Relaxed structures: Fd-3m LiGa(111) on Fm-3m Cu(111)

1 cell of LiGa(111) on 3 of Cu(111), with [1-10] along [1-21]; the film is strained by +0.7% and +0.7% in the plane and +0.1% along its normal. The learned potential PET-MAD placed the film on the substrate, for up to three pairs of terminations. DFT then relaxed up to 6 Å on each side of the interface, with the rest of the substrate held and the rest of the film rigid, and the same atoms of each slab alone.

The interface (18 Cu, 8 Ga and 8 Li atoms), relaxed in r2SCAN+rVV10:
34
Lattice="0 4.3716 0 -3.7859 -2.1858 0 0 0 38.4" pbc="T T F"
Cu -3.785 0.724 6.633
Cu -1.261 0.724 6.633
Cu -2.523 2.909 6.633
Cu -2.524 1.452 8.661
Cu 0 1.452 8.661
Cu -1.262 3.638 8.661
Cu -2.519 0.002 10.693
Cu -3.781 2.188 10.693
Cu -1.257 2.188 10.693
Cu -2.518 -1.448 12.74
Cu -1.266 0.729 12.742
Cu -0.004 2.925 12.739
Cu -1.273 -0.718 14.816
Cu -2.536 1.472 14.786
Cu -0.01 1.47 14.752
Cu -3.78 -2.145 16.835
Cu -2.572 0.026 16.828
Cu -1.264 2.168 16.831
Li -1.289 -0.715 18.769
Ga -0.02 1.48 19.053
Ga -2.562 1.453 19.996
Li -1.293 -0.713 21.146
Li -0.03 1.479 21.793
Ga -2.543 1.497 22.802
Ga -1.299 -0.716 23.724
Li -0.037 1.47 24.611
Li -2.561 1.47 25.498
Ga -1.299 -0.716 26.385
Ga -0.039 1.469 27.273
Li -2.567 1.468 28.142
Li -1.302 -0.717 29.096
Ga -0.038 1.469 30.081
Ga -2.563 1.47 30.79
Li -1.303 -0.713 31.821

The strained slab of Fd-3m LiGa(111) alone (8 Ga and 8 Li atoms), relaxed in r2SCAN+rVV10:
16
Lattice="0 4.3716 0 -3.7859 -2.1858 0 0 0 26.88" pbc="T T F"
Li -1.305 -0.698 6.52
Ga -0.038 1.496 7.624
Ga -2.589 1.449 8.35
Li -1.313 -0.712 9.328
Li -0.04 1.494 10.323
Ga -2.553 1.513 11.205
Ga -1.309 -0.703 12.11
Li -0.047 1.483 12.996
Li -2.57 1.483 13.883
Ga -1.309 -0.703 14.77
Ga -0.049 1.482 15.658
Li -2.577 1.481 16.527
Li -1.311 -0.704 17.482
Ga -0.048 1.482 18.467
Ga -2.573 1.483 19.175
Li -1.313 -0.7 20.206
